Relaxed surfaces of CaS3O10 (P21/c)

Miller indices refer to the conventional cell with roughly a = 8.6 Å, b = 9.2 Å, c = 13.2 Å, beta = 129.2°. A slab's termination, or an adsorbate's site, needn't be the most stable one. Unless it was free, the lattice is the bulk crystal's, which may come from another functional.

A (001) slab (8 Ca, 80 O and 24 S atoms), relaxed in r2SCAN:
112
Lattice="8.4251 0 0 0 9.0748 0 0 0 37.2084" pbc="T T F"
O 1.516 8.22 7.452
O 7.108 2.917 8.354
S 1.367 8.481 8.83
O 1.813 0.681 9.34
S 7.555 3.603 9.51
O 2.658 7.343 9.459
O 0.202 7.956 9.501
O 7.24 5.008 9.613
O 0.401 3.227 10.077
O 6.452 0.681 10.208
O 4.758 7.514 10.617
O 4.353 1.841 10.802
O 6.419 3.068 10.821
S 3.338 7.461 10.82
S 5.772 1.69 10.949
Ca 7.073 6.973 10.882
Ca 2.001 1.924 11.337
O 3.142 6.027 11.453
O 2.727 8.461 11.641
O 0.665 6.052 11.681
O 2.016 4.121 12.321
O 0.015 1.403 12.434
S 1.811 5.543 12.386
O 5.953 1.409 12.514
O 6.185 5.5 12.548
O 7.241 8.393 12.752
S 7.364 0.713 13.108
O 2.885 1.627 13.499
O 2.04 6.148 13.668
S 5.967 5.231 13.939
O 6.027 3.845 14.326
O 7.235 0.991 14.508
O 7.436 5.878 14.563
O 4.925 6 14.567
S 3.274 0.962 14.71
O 2.971 8.636 14.773
O 4.535 1.363 15.254
O 2.567 3.899 15.371
O 2.131 1.516 15.87
O 0.303 3.058 15.882
Ca 2.974 6.527 15.851
S 1.716 3.004 16.085
S 7.657 6.006 16.112
Ca 6.387 2.458 16.287
O 0.644 5.93 16.307
O 7.259 7.488 16.364
O 6.797 5.099 16.8
O 4.825 7.625 16.895
O 6.362 0.36 17.422
S 6.061 8.032 17.489
O 4.447 3.021 17.584
O 1.935 3.167 17.624
O 2.084 8.082 17.581
O 3.367 5.186 17.834
S 3.426 3.803 18.234
O 7.328 2.834 18.496
O 6.409 7.371 18.713
S 1.886 8.34 18.974
O 1.946 0.649 19.374
O 3.229 3.545 19.627
O 0.866 7.558 19.624
O 3.377 7.704 19.584
S 7.676 3.495 19.72
O 7.376 4.897 19.786
O 0.488 3.087 20.313
O 6.941 0.561 20.408
O 6.479 2.95 20.844
O 4.669 1.393 20.901
Ca 7.351 6.995 20.921
S 6.081 1.469 21.097
S 3.597 7.541 21.124
O 3.182 6.053 21.338
O 5.01 7.595 21.327
Ca 2.339 1.989 21.357
O 2.746 8.437 21.838
O 0.778 5.901 21.954
O 2.342 4.099 22.435
S 2.039 5.499 22.498
O 6.302 1.34 22.645
O 0.387 1.462 22.642
O 6.503 5.529 22.701
O 7.711 8.382 22.883
S 7.771 0.693 23.269
O 3.273 1.61 23.541
O 2.428 6.164 23.709
S 6.374 5.251 24.1
O 6.497 3.856 24.457
O 7.553 0.963 24.66
O 7.784 5.946 24.695
S 3.502 1.006 24.823
O 5.298 5.941 24.774
O 3.297 8.659 24.887
O 4.647 1.515 25.527
O 2.585 3.924 25.567
O 2.171 1.489 25.755
Ca 3.312 6.461 25.871
Ca 6.665 2.435 26.326
S 7.966 6.227 26.26
S 1.974 2.923 26.389
O 0.96 6.378 26.406
O 7.319 7.605 26.388
O 0.555 2.977 26.591
O 7.286 5.218 27
O 4.912 7.764 27.131
O 6.498 0.471 27.595
O 2.655 2.806 27.75
O 5.111 3.419 27.708
S 6.183 8.14 27.698
O 3.5 5.219 27.868
S 3.946 3.943 28.378
O 6.63 7.455 28.854
O 3.797 3.682 29.756

A (010) slab (8 Ca, 80 O and 24 S atoms), relaxed in r2SCAN:
112
Lattice="8.4251 0 0 -0.3144 10.0759 0 0 0 34.5473" pbc="T T F"
O 6.982 8.022 7.471
O 2.527 6.504 7.855
O 6.287 0.73 8.626
S 7.008 7.784 8.866
S 2.834 6.461 9.235
O 6.721 6.45 9.332
O 4.059 0.092 9.483
O 5.478 8.528 9.452
S 5.176 10.041 9.51
O 8.031 8.469 9.635
O 3.956 5.666 9.658
O 1.442 5.444 9.786
O 2.61 7.653 10.017
Ca 1.486 9.683 10.417
O 6.694 2.626 10.885
Ca 5.817 4.838 10.857
O 5.875 0.289 11.04
O 8.302 0.834 11.052
O 1.474 3.475 11.21
S 1.147 5.033 11.224
O 3.958 3.458 11.441
O 8.156 5.117 11.399
S 7.049 1.378 11.516
O 2.629 1.447 11.726
S 2.809 2.837 12.044
O 5.326 6.799 12.087
O 1.993 5.673 12.185
O 1.338 8.62 12.425
O 6.847 1.326 12.942
O 6.172 4.35 13.337
O 2.577 3.193 13.422
S 5.281 7.215 13.465
O 5.49 8.611 13.693
S 1.044 8.624 13.833
O 6.779 6.602 14.094
O -0.017 4.856 14.246
O -0.184 9.255 14.2
S 6.998 5.063 14.261
O 4.266 6.583 14.268
O 2.251 9.73 14.319
O 1.355 7.409 14.525
Ca 2.322 5.218 14.77
Ca 6.703 0.28 15.139
O 5.814 2.455 15.557
O 6.533 4.839 15.728
O 4.142 4.179 15.832
O 4.079 9.874 15.839
S 2.661 10.031 15.802
O 0.206 1.468 15.854
O 2.717 1.491 15.907
S 5.405 3.647 16.245
O 1.447 3.501 16.348
S 1.252 2.107 16.609
O 6.75 8.378 16.563
O 1.835 9.321 16.719
O 2.425 6.375 16.898
O 5.686 3.701 17.649
O 6.276 0.755 17.828
S 6.859 7.969 17.939
O 1.36 1.698 17.984
O 6.664 6.575 18.199
S 2.705 6.429 18.302
O 5.394 8.585 18.64
S 5.45 0.045 18.745
O 4.031 0.201 18.708
O 3.968 5.897 18.715
O 7.904 8.608 18.693
O 1.578 5.237 18.819
O 2.296 7.621 18.99
Ca 1.408 9.796 19.409
Ca 5.789 4.858 19.777
O 6.756 2.667 20.023
O 5.859 0.346 20.228
O 8.295 0.821 20.348
O 3.845 3.493 20.279
S 1.113 5.013 20.286
O 8.128 5.22 20.301
O 1.332 3.474 20.453
S 7.066 1.452 20.715
O 2.621 1.465 20.855
S 2.83 2.861 21.082
O 5.534 6.883 21.125
O 1.939 5.726 21.21
O 1.264 8.75 21.606
O 6.772 1.456 22.122
O 6.117 4.403 22.362
O 2.784 3.277 22.46
S 5.302 7.239 22.504
O 5.482 8.629 22.821
S 1.062 8.698 23.032
O -0.046 4.959 23.149
O 4.152 6.618 23.107
S 6.963 5.043 23.323
O 6.637 6.601 23.337
O -0.191 9.242 23.496
O 2.236 9.786 23.507
Ca 2.294 5.238 23.69
O 1.417 7.45 23.662
Ca 6.624 0.393 24.13
O 5.501 2.423 24.53
O 6.669 4.632 24.762
O 0.08 1.607 24.913
O 4.155 4.41 24.889
S 2.935 0.035 25.038
O 2.633 1.548 25.095
O 4.052 9.984 25.064
O 1.39 3.626 25.215
S 5.277 3.615 25.312
S 1.103 2.292 25.681
O 1.823 9.346 25.922
O 5.583 3.572 26.692
O 1.129 2.054 27.076

A (10-1) slab (8 Ca, 80 O and 24 S atoms), relaxed in r2SCAN:
112
Lattice="9.0748 0 0 0 10.0808 0 0 0 32.1731" pbc="T T F"
O 3.53 4.936 7.506
O 5.979 0.94 7.577
O 7.609 8.474 7.909
S 5.539 1.43 8.831
S 3.221 4.97 8.883
S 8.403 7.909 8.941
O 1.754 4.411 9.019
O 0.715 8.351 9.015
O 4.13 1.277 9.144
O 8.211 6.511 9.248
O 6.144 2.651 9.31
O 2.971 6.482 9.301
Ca 1.995 0.183 9.645
O 8.543 0.732 9.775
O 4.089 4.37 9.851
O 6.133 0.237 10.022
O 3.599 8.617 10.137
O 8.811 3.752 10.154
Ca 6.676 4.826 10.216
O 5.268 6.846 10.188
O 1.73 2.384 10.396
S 1.142 3.7 10.44
O 7.767 8.587 10.446
S 3.912 7.251 10.468
S 7.561 0.044 10.564
O 1.597 4.536 11.515
O 3.39 6.803 11.733
O 1.378 9.819 11.825
O 7.534 0.316 11.976
O 7.656 5.955 12.003
O 6.067 3.664 12.181
S 1.468 0.089 13.211
S 5.259 3.071 13.215
O 3.882 3.496 13.242
S 8.076 6.592 13.215
O 1.331 1.636 13.281
O 5.482 1.682 13.466
Ca 2.549 5.479 13.519
O 0.409 6.544 13.491
O 7.415 7.826 13.52
O 2.956 9.97 13.603
O 5.156 5.965 13.996
O 0.569 9.547 14.128
Ca 7.036 10.049 14.347
O 0.961 3.753 14.377
O 7.544 5.512 14.451
O 2.847 7.653 14.53
O 4.923 8.925 14.486
O 8.394 1.982 14.701
S 0.701 2.388 14.725
O 5.902 3.732 14.682
S 3.529 8.881 14.817
S 6.056 5.281 14.866
O 1.494 1.837 15.792
O 3.075 5.09 15.901
O 3.144 9.53 16.033
O 5.93 1.076 16.14
O 5.999 5.517 16.273
O 7.581 8.769 16.381
S 3.019 5.326 17.307
S 5.546 1.725 17.356
S 8.374 8.218 17.448
O 3.173 6.874 17.491
O 0.681 8.624 17.472
O 6.228 2.953 17.643
O 4.152 1.681 17.687
O 1.531 5.094 17.723
Ca 2.039 0.557 17.826
O 8.114 6.853 17.796
O 8.506 1.059 18.045
O 3.919 4.642 18.177
O 6.119 0.636 18.57
O 1.66 2.78 18.653
O 8.666 4.062 18.682
Ca 6.526 5.127 18.654
O 3.592 8.925 18.707
O 5.192 7.11 18.931
O 7.743 8.97 18.892
S 7.607 0.437 18.962
S 0.999 4.014 18.958
S 3.815 7.535 18.958
O 3.008 6.942 19.992
O 1.541 0.209 20.198
O 1.418 4.651 20.17
O 7.697 0.788 20.348
O 5.685 3.803 20.44
O 7.478 6.071 20.659
S 1.514 0.482 21.609
O 1.308 2.019 21.727
S 5.163 3.355 21.705
S 7.933 6.906 21.733
O 7.345 8.222 21.777
O 5.476 1.989 22.036
O 3.806 3.76 21.985
Ca 2.399 5.78 21.957
O 0.264 6.855 22.019
O 2.942 0.289 22.151
O 4.985 6.236 22.322
O 0.532 9.875 22.398
Ca 7.08 0.342 22.528
O 0.864 4.095 22.925
O 6.104 4.124 22.873
O 2.93 7.955 22.863
O 4.944 9.329 23.029
O 8.36 2.255 23.158
S 0.672 2.697 23.232
O 7.321 6.195 23.154
S 5.854 5.636 23.29
S 3.536 9.177 23.342
O 1.466 2.132 24.264
O 3.096 9.666 24.596
O 5.545 5.671 24.667

A (10-2) slab (8 Ca, 80 O and 24 S atoms), relaxed in r2SCAN with the first 40 atoms held:
112
Lattice="9.0748 0 0 0 13.338 0 0 0 28.2268" pbc="T T F"
O 5.997 0.152 12.084
Ca 2.493 2.448 12.079
O 5.122 3.077 12.054
O 7.615 6.821 12.084
Ca 2.044 9.117 12.079
O 8.49 9.746 12.054
O 7.513 3.032 12.684
O 6.099 9.701 12.684
O 3.849 0.708 13.081
O 0.689 7.377 13.081
S 6.03 3.103 13.155
S 7.582 9.772 13.155
S 5.23 0.353 13.286
S 8.382 7.022 13.286
O 0.949 1.715 13.875
O 3.589 8.384 13.875
O 5.896 1.786 13.991
O 7.716 8.455 13.991
O 3.106 3.645 14.128
O 5.969 4.173 14.099
O 1.432 10.314 14.128
O 7.643 10.842 14.099
O 3.179 6.032 14.236
O 1.359 12.701 14.236
O 8.126 6.102 14.352
O 5.486 12.771 14.352
S 0.693 0.796 14.941
S 3.845 7.465 14.941
O 8.386 0.44 15.146
S 3.044 4.714 15.072
O 5.226 7.109 15.146
S 1.493 11.383 15.072
O 1.562 4.785 15.543
O 2.976 11.454 15.543
O 1.46 0.997 16.143
Ca 6.582 5.37 16.148
O 3.078 7.666 16.143
Ca 7.03 12.039 16.148
O 3.953 4.74 16.173
O 0.584 11.409 16.173
O 1.009 5.007 7.567
O 3.529 11.676 7.567
O 3.909 2.959 7.655
O 0.628 9.628 7.655
O 3.145 0.68 8.07
O 1.392 7.349 8.07
S 1.265 5.897 8.633
S 3.273 12.566 8.633
O 5.454 1.4 8.722
S 4.123 1.994 8.667
O 8.159 8.069 8.722
S 0.414 8.663 8.667
O 2.756 5.611 9.088
O 1.781 12.28 9.088
O 0.398 5.9 9.785
O 4.139 12.569 9.785
Ca 7.041 6.447 9.941
Ca 6.572 13.116 9.941
O 3.547 2.244 9.967
O 0.991 8.913 9.967
O 4.805 5.714 10.284
O 8.808 12.383 10.284
O 7.732 1.763 10.527
O 7.342 4.151 10.452
O 5.88 8.432 10.527
O 6.27 10.82 10.452
S 3.405 5.847 10.623
S 1.133 12.516 10.623
O 1.534 0.501 11.029
S 8.066 3.057 11.043
O 3.004 7.17 11.029
S 5.546 9.726 11.043
O 0.379 3.287 11.315
O 4.158 9.956 11.315
O 2.856 4.782 11.416
O 1.681 11.451 11.416
O 6.219 3.036 16.811
O 7.394 9.705 16.811
O 8.695 4.531 16.912
O 4.917 11.2 16.912
O 6.071 0.648 17.197
S 1.009 4.76 17.184
O 7.541 7.317 17.197
S 3.528 11.429 17.184
S 5.67 1.97 17.604
S 7.942 8.639 17.604
O 1.343 6.055 17.7
O 3.195 12.724 17.7
O 1.733 3.667 17.775
O 2.805 10.336 17.775
O 4.27 2.103 17.942
O 0.267 8.772 17.942
Ca 2.034 1.37 18.286
O 5.528 5.574 18.26
Ca 2.503 8.039 18.286
O 8.084 12.243 18.26
O 8.676 1.918 18.442
O 4.936 8.587 18.442
O 6.319 2.206 19.139
O 7.293 8.875 19.139
O 3.621 6.418 19.504
O 0.916 13.087 19.504
S 7.81 1.921 19.594
S 4.952 5.823 19.56
S 5.802 8.59 19.594
S 8.661 12.492 19.56
O 7.682 0.469 20.157
O 5.93 7.138 20.157
O 5.166 4.859 20.572
O 8.446 11.528 20.572
O 8.066 2.811 20.66
O 5.546 9.48 20.66

A (100) slab (8 Ca, 80 O and 24 S atoms), relaxed in r2SCAN with the first 44 atoms held:
112
Lattice="9.0748 0 0 0 12.9348 0 0 0 28.6602" pbc="T T F"
O 3.078 2.496 11.825
O 1.46 8.963 11.825
O 3.589 4.856 12.129
O 0.949 11.323 12.129
O 7.716 4.754 12.219
O 5.896 11.221 12.219
Ca 2.493 0.286 12.531
Ca 2.044 6.753 12.531
S 8.058 1.416 12.992
S 5.554 7.884 12.992
O 5.122 0.422 13.146
O 8.49 6.889 13.146
O 0.384 1.182 13.201
O 6.099 6.262 13.214
O 4.154 7.649 13.201
O 7.513 12.729 13.214
S 7.582 5.811 13.367
S 6.03 12.278 13.367
O 7.385 2.157 14.019
O 6.228 8.624 14.019
O 1.432 4.949 14.073
O 3.106 11.417 14.073
O 2.847 1.397 14.641
O 7.643 5.071 14.587
O 1.69 7.864 14.641
O 5.969 11.539 14.587
S 1.493 4.21 15.293
S 3.044 10.677 15.293
O 2.976 3.759 15.447
O 1.562 10.226 15.447
O 4.921 2.371 15.459
O 0.584 3.132 15.514
O 8.691 8.839 15.459
O 3.953 9.599 15.514
S 3.521 2.137 15.668
S 1.016 8.604 15.668
Ca 7.03 3.268 16.129
Ca 6.582 9.735 16.129
O 1.359 5.267 16.441
O 3.179 11.734 16.441
O 5.486 5.165 16.531
O 8.126 11.632 16.531
O 7.615 1.057 16.836
O 5.997 7.525 16.836
O 3.432 3.745 7.502
O 1.106 10.213 7.502
O 1.634 0.172 8.05
O 2.903 6.639 8.05
S 3.232 2.998 8.683
S 1.305 9.465 8.683
O 1.757 2.578 8.791
O 2.781 9.045 8.791
O 8.725 1.349 8.868
O 4.887 7.817 8.868
O 4.16 1.93 8.994
O 0.377 8.398 8.994
S 1.037 0.966 9.061
S 3.501 7.433 9.061
Ca 6.606 2.089 9.732
Ca 7.006 8.557 9.732
O 8.016 4.021 9.928
O 3.306 4.061 9.892
O 1.231 10.528 9.892
O 5.596 10.489 9.928
O 7.562 6.366 10.29
O 6.051 12.833 10.29
O 1.386 0.699 10.432
O 3.152 7.167 10.432
S 8.334 5.208 10.669
S 5.278 11.675 10.669
O 0.649 5.447 10.942
O 3.889 11.914 10.942
O 5.262 3.36 11.198
O 8.35 9.828 11.198
S 3.854 3.641 11.41
S 0.683 10.109 11.41
O 7.682 1.737 11.651
O 5.93 8.204 11.651
O 3.145 1.816 17.009
O 1.392 8.284 17.009
S 5.221 6.379 17.25
S 8.391 12.847 17.25
O 0.725 0.193 17.462
O 3.812 6.66 17.462
O 8.426 4.574 17.718
O 5.186 11.042 17.718
S 0.741 4.813 17.991
S 3.797 11.28 17.991
O 5.923 2.854 18.228
O 7.689 9.322 18.228
O 1.513 3.655 18.371
O 3.024 10.122 18.371
O 1.059 6 18.732
O 3.479 12.467 18.732
O 5.768 5.96 18.768
O 7.844 12.427 18.768
Ca 2.068 1.464 18.928
Ca 2.469 7.931 18.928
S 5.574 2.588 19.599
S 8.038 9.055 19.599
O 8.698 1.623 19.666
O 4.914 8.09 19.666
O 4.188 2.204 19.793
O 0.349 8.671 19.793
O 6.294 0.976 19.869
O 7.318 7.443 19.869
S 7.77 0.556 19.978
S 5.842 7.023 19.978
O 6.172 3.382 20.61
O 7.441 9.849 20.61
O 5.643 6.275 21.158
O 7.969 12.743 21.158

A (011) slab (8 Ca, 80 O and 24 S atoms), relaxed in r2SCAN with the first 62 atoms held:
112
Lattice="8.4251 0 0 -0.3144 13.5601 0 0 0 30.881" pbc="T T F"
O 4.152 3.268 11.994
O 6.313 13.073 12.021
O 1.64 3.325 12.079
O 7.099 7.407 12.059
O 4.588 7.464 12.144
O 2.112 11.219 12.117
O 7.035 2.438 12.431
O 7.09 10.391 12.722
S 3.112 3.31 12.989
O 6.482 5.221 12.986
O 4.05 13.259 12.993
S 7.33 6.351 13.191
S 5.465 13.16 13.165
O 0.319 6.169 13.272
Ca 2.651 6.905 13.435
S 7.371 1.982 13.749
O 2.909 2.103 13.731
O 3.034 4.533 13.746
Ca 1.719 13.344 13.742
O 0.186 1.275 13.858
S 7.168 11.017 14.018
O 6.181 0.781 14.096
O 5.696 11.923 14.098
O -0.218 12.002 14.163
O 2.691 9.147 14.253
O 6.928 7.153 14.464
O 7.061 2.881 14.824
O 4.498 6.865 14.93
O 2.665 11.481 14.943
O 6.964 10.153 15.141
S 3.001 10.122 15.259
S 5.738 6.683 15.622
O 1.775 6.653 15.74
O 6.074 5.325 15.938
O 4.241 9.941 15.951
O 1.993 0.364 16.057
O 1.812 9.652 16.417
O 6.048 7.658 16.628
O 0.532 4.803 16.718
O 2.873 2.464 16.785
O 3.044 4.882 16.783
S 1.572 5.789 16.863
O 0.443 1.97 17.023
O 6.145 1.142 17.15
S 1.683 1.263 17.132
Ca 7.021 3.462 17.139
O 5.705 12.272 17.135
Ca 6.088 9.9 17.446
O -0.005 10.636 17.609
S 3.275 3.645 17.716
S 1.409 10.455 17.689
O 4.689 3.546 17.888
O 2.257 11.584 17.895
S 5.627 13.496 17.892
O 1.65 6.414 18.159
O 2.019 0.807 18.45
O 4.152 9.342 18.737
O 6.627 5.586 18.764
O 1.64 9.398 18.822
O 7.099 13.481 18.802
O 2.427 3.732 18.86
O 4.588 13.537 18.887
O 3.111 3.276 7.398
S 3.563 4.114 8.445
O 3.413 5.525 8.4
O 1.541 0.635 9.059
O 4.697 3.61 9.21
O 1.409 7.786 9.42
O 2.104 3.629 9.699
O 2.3 12.16 9.849
O -0.2 12.446 9.97
S 0.973 13.29 10.114
O 2.62 9.771 10.176
O 0.12 9.648 10.318
O 5.718 6.23 10.374
O 5.822 8.661 10.424
S 1.225 8.721 10.465
Ca 6.646 10.906 10.571
O 0.076 4.462 10.689
Ca 6.151 3.986 10.935
S 1.514 4.357 10.855
S 2.835 11.126 10.881
O 4.272 11.286 10.893
S 5.623 7.439 11.148
O 2.226 5.549 11.221
O 1.51 0.186 11.467
O 1.472 8.313 11.825
O 7.268 8.492 19.056
O 7.544 3.06 19.414
S 3.116 9.366 19.733
O 6.513 11.256 19.66
Ca 2.589 12.82 19.946
O 4.468 5.52 19.988
S 5.905 5.679 20
S 7.226 12.448 20.026
O 0.238 12.343 20.192
Ca 2.094 5.9 20.31
S 7.515 8.084 20.416
O 2.917 8.144 20.457
O 3.022 10.576 20.507
O 0.195 7.158 20.563
O 6.119 7.035 20.705
S 7.766 3.515 20.767
O 0.514 4.36 20.911
O 6.439 4.645 21.031
O 6.635 13.176 21.182
O 7.33 9.019 21.461
O 4.042 13.196 21.671
O 7.513 2.61 21.822
S 5.176 12.691 22.436
O 5.327 11.28 22.481
O 5.628 13.53 23.483
